Relaxed structures: Y0.5Bi0.5ScO3/KNbO3 on GdScO3(001)

Each layer is strained to the substrate's lattice, and an alloy is one ordered cell. In a superlattice, the layers' middles were held while the interfaces relaxed.

A superlattice of the two layers (Bi6K11Nb11O72Sc13Y7), relaxed in r2SCAN:
120
Lattice="5.601 0 0 0 5.601 0 0 0 48.09" pbc="T T T"
Nb 5.507 0.021 0.026
O 3.942 1.055 0.046
O 4.586 3.9 0.057
O 0.119 0.016 1.943
K 0.006 2.744 2.07
O 2.709 2.824 2.068
K 2.788 5.549 2.054
O 4.217 1.416 3.984
Nb 2.798 2.701 3.969
O 4.205 4.235 3.982
O 1.391 1.408 4.053
O 1.396 4.227 4.052
Nb 0.01 5.509 4.062
O 5.584 0.002 6.011
O 2.814 2.81 6.039
K 5.6 2.777 6.03
K 2.804 5.58 6.03
Nb 0 0 8.02
O 1.4 1.401 8.019
O 4.2 1.4 8.021
Nb 2.8 2.8 8.02
O 1.401 4.201 8.019
O 4.201 4.2 8.021
O 0.001 0 10.025
K 2.8 0 10.025
K 0 2.8 10.025
O 2.8 2.801 10.025
Nb 0 0 12.03
O 1.4 1.401 12.03
O 4.2 1.4 12.029
Nb 2.8 2.8 12.03
O 1.401 4.201 12.03
O 4.201 4.2 12.029
K 2.801 0 14.034
O 5.6 0 14.034
K 0 2.801 14.034
O 2.801 2.8 14.034
Nb 0.088 0.002 16.048
O 1.364 1.405 16.009
Nb 2.872 2.805 16.038
O 1.358 4.186 16.008
O 4.163 1.397 16.075
O 4.156 4.209 16.072
K 2.806 0.023 18.016
K 0.017 2.804 18.005
O 2.673 2.801 18.049
O 0.088 5.593 18.05
O 4.126 1.31 19.881
O 4.328 4.088 19.885
Nb 5.556 0.118 20.082
Nb 2.843 2.947 20.055
O 1.39 1.393 20.285
O 1.566 4.345 20.32
O 3.117 2.633 21.934
O 5.087 5.574 21.966
K 0.042 2.968 22.071
Y 2.798 0.372 22.237
O 1.32 1.549 23.629
O 1.87 4.578 23.624
Sc 2.787 2.827 24.069
Sc 0.125 5.598 24.085
O 3.922 1.057 24.34
O 4.505 3.953 24.601
Bi 5.544 2.62 26.038
Y 2.926 5.341 25.964
O 0.736 0.126 26.073
O 2.185 3.123 26.057
O 3.876 1.078 27.501
O 4.513 3.92 27.522
Sc 0.021 0.011 28.052
Sc 2.823 2.812 28.058
O 1.151 1.674 28.596
O 1.754 4.523 28.58
Bi 0.102 3.033 30.05
Y 2.725 0.291 30.075
O 3.456 2.5 30.059
O 4.895 5.436 30.056
O 1.119 1.681 31.534
O 1.759 4.544 31.589
Sc 0 0 32.068
Sc 2.8 2.8 32.068
O 3.842 1.057 32.547
O 4.482 3.92 32.602
O 0.704 0.168 34.071
Bi 5.519 2.578 34.071
O 2.156 3.097 34.071
Y 2.873 5.311 34.071
O 4.482 3.92 35.539
O 3.842 1.057 35.595
Sc 0 0 36.073
Sc 2.8 2.8 36.073
O 1.119 1.681 36.607
O 1.759 4.544 36.552
Y 2.728 0.29 38.076
O 3.445 2.504 38.076
Bi 0.082 3.023 38.076
O 4.897 5.433 38.076
O 1.124 1.678 39.534
O 1.752 4.539 39.582
Sc 0.002 0.005 40.066
Sc 2.796 2.804 40.07
O 3.846 1.065 40.558
O 4.472 3.934 40.62
O 0.719 0.164 42.052
Bi 5.507 2.589 42.072
O 2.152 3.105 42.061
Y 2.887 5.315 42.082
O 3.861 1.056 43.607
O 4.508 3.908 43.564
Sc 0.047 0.017 44.028
Sc 2.767 2.801 44.052
O 1.787 4.562 44.521
O 1.161 1.649 44.607
Y 2.72 0.323 46.043
O 3.374 2.56 46.038
O 4.976 5.413 46.039
Bi 5.583 3.082 46.096
O 1.156 1.531 47.618
O 1.616 4.491 47.577
Sc 2.818 2.857 48.067
